Relaxed surfaces of AgZn2InSe4 (I-42m)

Miller indices refer to the conventional cell with roughly a = 5.9 Å, c = 11.8 Å. A slab's termination, or an adsorbate's site, needn't be the most stable one. Unless it was free, the lattice is the bulk crystal's, which may come from another functional.

A (110) slab (3 Ag, 3 In, 12 Se and 6 Zn atoms), relaxed in r2SCAN with the first 8 atoms held:
24
Lattice="7.19 0 0 -2.4066 6.7753 0 0 0 24.7843" pbc="T T F"
Ag 0 0 11.347
Se -0.093 2.625 11.347
In 2.392 3.388 11.347
Se 2.279 5.984 11.347
Zn 3.595 0 13.42
Se 3.69 2.471 13.403
Zn -1.203 3.388 13.42
Se -1.108 5.858 13.437
Se -0.214 2.669 7.095
Se 2.197 6.083 7.095
In 6.834 0.252 7.761
Ag 2.074 3.612 7.756
Zn -1.159 3.36 9.219
Zn 1.229 6.743 9.219
Se 3.726 2.446 9.327
Se -1.08 5.839 9.253
Se 0.014 2.621 15.43
Se 2.318 5.885 15.43
In 7.167 0.016 15.512
Ag 2.673 3.189 15.794
Zn 3.353 0.303 17.03
Zn 5.62 3.514 17.03
Se -1.158 5.894 17.596
Se 3.77 2.415 18.013

A (102) slab (5 Ag, 5 In, 20 Se and 10 Zn atoms), relaxed in r2SCAN:
40
Lattice="5.8645 0 0 0 16.6003 0 0 0 22.8885" pbc="T T F"
Se 1.709 8.203 6.852
Se 1.283 4.365 7.125
Se 1.515 16.349 7.103
Se 1.388 12.438 7.395
Ag 2.405 2.131 7.617
Zn 2.624 6.166 7.807
In 2.602 10.258 7.971
Zn 2.625 14.445 7.977
Ag 0.4 8.308 9.127
In 0.1 0.072 9.218
Zn 0.139 4.17 9.217
Se 4.475 2.195 9.264
Se 4.53 6.224 9.292
Se 4.538 14.448 9.389
Zn 0.034 12.411 9.464
Se 4.527 10.358 9.634
Zn 3.039 2.153 11.237
Se 1.543 4.122 11.332
Se 1.512 0.183 11.436
In 3.08 6.241 11.444
Ag 2.863 14.541 11.444
Se 1.512 12.3 11.452
Se 1.543 8.36 11.556
Zn 3.039 10.33 11.652
Se 4.527 2.124 13.255
Zn 0.034 0.071 13.425
Se 4.538 14.635 13.499
Se 4.53 6.258 13.596
Se 4.475 10.287 13.624
Zn 0.139 8.312 13.672
In 0.1 12.411 13.67
Ag 0.4 4.174 13.762
In 2.602 2.225 14.918
Zn 2.625 14.638 14.911
Zn 2.624 6.316 15.081
Ag 2.405 10.351 15.272
Se 1.388 0.045 15.494
Se 1.283 8.117 15.763
Se 1.515 12.734 15.785
Se 1.709 4.28 16.037

A (101) slab (6 Ag, 6 In, 24 Se and 12 Zn atoms), relaxed in r2SCAN with the first 22 atoms held:
48
Lattice="7.19 0 0 -2.4066 10.7093 0 0 0 30.141" pbc="T T F"
Se 0.113 1.569 11.834
Se 2.504 6.923 11.834
Ag 4.798 1.068 12.447
Ag 0 6.423 12.447
Se 3.5 3.267 13.06
Se -1.299 8.622 13.06
Zn 1.203 2.674 13.759
Zn 3.595 8.029 13.759
Se 0.093 4.762 14.48
Se 2.484 10.117 14.48
In 4.798 4.28 15.071
In 0 9.634 15.071
Se 1.108 1.097 15.661
Se 3.5 6.452 15.661
Zn 6.002 0.531 16.382
Zn 1.203 5.885 16.382
Se 4.911 2.637 17.081
Se 0.113 7.992 17.081
Ag 2.407 2.137 17.694
Ag 4.798 7.491 17.694
Se 1.108 4.336 18.307
Se 3.5 9.69 18.307
Se 5.81 2.41 7.727
Se 1.207 7.341 7.72
Ag 6.829 0.215 8.052
Zn -0.681 6.993 9.004
Zn 3.903 1.894 9.104
Se 2.495 3.834 9.093
Se 4.956 8.888 9.311
In 2.386 8.39 9.681
In 0.086 3.169 9.756
Se 1.125 10.63 10.409
Se 5.865 5.257 10.497
Zn 3.482 4.804 11.114
Zn -1.199 10.195 11.168
Zn 6.05 3.694 19.031
Zn 1.232 9.075 18.964
Se 2.465 0.395 19.68
Se 4.748 5.764 19.708
In 7.13 0.104 20.36
In 2.281 5.148 20.479
Se 0.969 7.428 20.827
Se 5.972 2.305 21.045
Zn 3.585 2.03 21.072
Zn -1.459 7.389 21.122
Ag 2.769 8.495 22.103
Se 2.309 3.509 22.363
Se 5.073 9.235 22.452

A (001) slab (3 Ag, 3 In, 12 Se and 6 Zn atoms), relaxed in r2SCAN:
24
Lattice="5.8645 0 0 0 5.8645 0 0 0 32.021" pbc="T T F"
Se 4.193 1.416 8.48
Zn 0 2.932 8.463
Se 1.672 4.449 8.48
Ag 0 0 9.983
In 2.932 2.932 10.196
Se 1.44 1.453 11.721
Se 4.424 4.412 11.721
Zn 2.932 0 13.065
Zn 0 2.932 13.081
Se 4.405 1.454 14.422
Se 1.459 4.41 14.422
In 0 0 16.01
Ag 2.932 2.932 16.01
Se 1.459 1.454 17.599
Se 4.405 4.41 17.599
Zn 0 2.932 18.94
Zn 2.932 0 18.956
Se 4.424 1.453 20.3
Se 1.44 4.412 20.3
In 2.932 2.932 21.825
Ag 0 0 22.038
Se 1.672 1.416 23.541
Se 4.193 4.449 23.541
Zn 0 2.932 23.558
